Relaxed structures from a DFT study of these cases:
- W in place of one Al atom in the top plane of the Al/Ru-terminated RuAl(110) surface
- W in place of one Al atom 2.1 Å below the Al/Ru-terminated RuAl(110) surface
- W in place of one Al atom 4.2 Å below the Al/Ru-terminated RuAl(110) surface

They can include metastable forms, forms that only their symmetry keeps from distorting, and reference structures, such as a clean host or a free molecule. Many lattices were held, and may come from another functional. Learned potentials proposed many of the starting structures, and made any amorphous part.

A slab (35 Al, 36 Ru and 1 W atoms), relaxed in rev-vdW-DF2 with the first 24 atoms held:
72
Lattice="8.9748 0 0 -2.9916 8.4615 0 0 0 24.1" pbc="T T F"
Ru 4.487 0 5.5
Al 1.994 0.705 5.5
Ru -0.499 1.41 5.5
Al 5.983 2.115 5.5
Ru 3.49 2.821 5.5
Al 0.997 3.526 5.5
Ru -1.496 4.231 5.5
Al 4.986 4.936 5.5
Ru 2.493 5.641 5.5
Al 0 6.346 5.5
Ru -2.493 7.051 5.5
Al 3.989 7.756 5.5
Al 0 0 7.615
Ru 6.482 0.705 7.615
Al 3.989 1.41 7.615
Ru 1.496 2.115 7.615
Al -0.997 2.821 7.615
Ru 5.485 3.526 7.615
Al 2.992 4.231 7.615
Ru 0.499 4.936 7.615
Al -1.994 5.641 7.615
Ru 4.487 6.346 7.615
Al 1.994 7.051 7.615
Ru -0.499 7.756 7.615
Ru 4.488 0 9.722
Al 1.993 0.703 9.709
Ru 8.475 1.409 9.725
Al 5.985 2.115 9.713
Ru 3.49 2.821 9.709
Al 0.995 3.526 9.713
Ru -1.496 4.232 9.724
Al 4.987 4.938 9.71
Ru 2.492 5.641 9.722
Al 0 6.347 9.718
Ru -2.493 7.051 9.723
Al 3.989 7.755 9.718
Ru 6.47 0.706 11.839
Al 3.982 1.441 11.819
Ru 1.489 2.106 11.827
Al -0.998 2.82 11.846
Ru 5.491 3.535 11.827
Al 2.997 4.199 11.819
Ru 0.509 4.935 11.839
Al -1.99 5.649 11.844
Ru 4.479 6.332 11.841
Al 1.994 7.051 11.832
Ru -0.491 7.771 11.841
Al 5.977 8.454 11.844
Al 1.98 0.72 13.94
Al 5.978 2.137 13.927
Al 1 3.503 13.928
Al 4.998 4.92 13.94
Al -0.021 6.342 13.921
Al 4.007 7.759 13.922
Ru 4.484 0.006 13.959
Ru 8.463 1.405 13.953
Ru 3.489 2.82 13.967
Ru -1.485 4.235 13.953
Ru 2.493 5.634 13.959
Ru 6.481 7.051 13.96
Ru 6.438 0.702 16.046
Ru 0.54 4.938 16.046
Ru 4.461 6.334 16.049
W 1.993 7.051 15.983
Ru -0.476 7.767 16.048
Al 8.954 0.007 16.07
Al 3.97 1.423 16.149
Ru 1.493 2.123 16.054
Al 7.976 2.819 16.068
Ru 5.485 3.516 16.053
Al 3.007 4.216 16.149
Al -1.977 5.632 16.07

A slab (35 Al, 36 Ru and 1 W atoms), relaxed in rev-vdW-DF2 with the first 24 atoms held:
72
Lattice="8.9748 0 0 -2.9916 8.4615 0 0 0 24.1" pbc="T T F"
Ru 4.487 0 5.5
Al 1.994 0.705 5.5
Ru -0.499 1.41 5.5
Al 5.983 2.115 5.5
Ru 3.49 2.821 5.5
Al 0.997 3.526 5.5
Ru -1.496 4.231 5.5
Al 4.986 4.936 5.5
Ru 2.493 5.641 5.5
Al 0 6.346 5.5
Ru -2.493 7.051 5.5
Al 3.989 7.756 5.5
Al 0 0 7.615
Ru 6.482 0.705 7.615
Al 3.989 1.41 7.615
Ru 1.496 2.115 7.615
Al -0.997 2.821 7.615
Ru 5.485 3.526 7.615
Al 2.992 4.231 7.615
Ru 0.499 4.936 7.615
Al -1.994 5.641 7.615
Ru 4.487 6.346 7.615
Al 1.994 7.051 7.615
Ru -0.499 7.756 7.615
Ru 4.492 0.002 9.728
Al 1.997 0.702 9.713
Ru 8.474 1.409 9.725
Al 5.981 2.123 9.704
Ru 3.489 2.82 9.723
Al 0.997 3.526 9.713
Ru -1.495 4.23 9.723
Al 4.988 4.928 9.704
Ru 2.496 5.642 9.726
Al -0.003 6.349 9.713
Ru 6.477 7.049 9.728
Al 3.989 7.756 9.711
Al 0.004 0.001 11.834
Ru 6.48 0.707 11.834
Al 3.98 1.412 11.839
Ru 1.488 2.114 11.833
Al -0.996 2.826 11.837
Ru 5.485 3.525 11.841
Al 2.991 4.224 11.837
Ru 0.507 4.936 11.833
Al -1.986 5.638 11.839
Ru 4.489 6.343 11.834
Al 1.99 7.049 11.834
Ru -0.498 7.756 11.845
Al 1.98 0.72 13.937
Al 5.977 2.118 13.949
Ru 3.493 2.822 13.94
Al 0.997 3.525 13.938
Ru 7.477 4.226 13.94
Al 4.993 4.931 13.95
Al 0.015 6.329 13.938
Ru -0.495 1.413 13.957
Ru 2.49 5.636 13.957
Ru -2.48 7.055 13.955
W 3.989 7.755 14.014
Ru 1.484 8.455 13.955
Ru 1.475 2.106 16.035
Ru 5.485 3.524 16.024
Ru 0.52 4.942 16.035
Ru -0.498 7.754 16.019
Ru 6.476 0.726 16.077
Al 3.969 1.423 16.066
Al -0.996 2.847 16.075
Al 2.992 4.202 16.075
Al -1.974 5.624 16.065
Ru 4.493 6.324 16.077
Al 1.994 7.056 16.124
Al 5.984 8.455 16.124

A slab (35 Al, 36 Ru and 1 W atoms), relaxed in rev-vdW-DF2 with the first 24 atoms held:
72
Lattice="8.9748 0 0 -2.9916 8.4615 0 0 0 24.1" pbc="T T F"
Ru 4.487 0 5.5
Al 1.994 0.705 5.5
Ru -0.499 1.41 5.5
Al 5.983 2.115 5.5
Ru 3.49 2.821 5.5
Al 0.997 3.526 5.5
Ru -1.496 4.231 5.5
Al 4.986 4.936 5.5
Ru 2.493 5.641 5.5
Al 0 6.346 5.5
Ru -2.493 7.051 5.5
Al 3.989 7.756 5.5
Al 0 0 7.615
Ru 6.482 0.705 7.615
Al 3.989 1.41 7.615
Ru 1.496 2.115 7.615
Al -0.997 2.821 7.615
Ru 5.485 3.526 7.615
Al 2.992 4.231 7.615
Ru 0.499 4.936 7.615
Al -1.994 5.641 7.615
Ru 4.487 6.346 7.615
Al 1.994 7.051 7.615
Ru -0.499 7.756 7.615
Ru 4.487 0 9.727
Al 1.992 0.698 9.714
Ru -0.494 1.41 9.73
Al 5.991 2.113 9.713
Ru 3.493 2.812 9.722
Al 0.989 3.523 9.71
Ru -1.496 4.231 9.74
Al 4.994 4.939 9.71
Ru 2.489 5.65 9.722
Al -0.009 6.349 9.713
Ru 6.476 7.051 9.73
Al 3.99 7.763 9.714
Ru 6.483 0.705 11.844
Ru 1.497 2.106 11.848
Al -0.983 2.809 11.85
Ru 5.494 3.521 11.847
W 2.991 4.231 11.846
Ru 0.488 4.94 11.847
Al 6.965 5.652 11.85
Ru 4.485 6.355 11.848
Ru -0.501 7.756 11.844
Al -0.001 0 11.85
Al 3.996 1.396 11.856
Al 1.986 7.065 11.856
Ru 7.478 4.23 13.944
Ru 4.486 -0.001 13.968
Al 1.993 0.69 13.96
Ru -0.49 1.41 13.952
Al 5.994 2.108 13.957
Ru 3.491 2.814 13.967
Al 0.985 3.524 13.967
Al 4.996 4.936 13.967
Ru 2.49 5.647 13.967
Al -0.013 6.353 13.957
Ru 6.471 7.05 13.953
Al 3.987 7.77 13.961
Ru 6.482 0.712 16.061
Al 3.986 1.388 16.114
Ru 1.501 2.118 16.05
Al -0.999 2.828 16.058
Ru 5.469 3.513 16.054
Al 2.99 4.23 16.1
Ru 0.511 4.946 16.054
Al 6.979 5.632 16.058
Ru 4.478 6.341 16.051
Al 1.994 7.072 16.114
Ru -0.502 7.747 16.061
Al 5.981 8.46 16.068
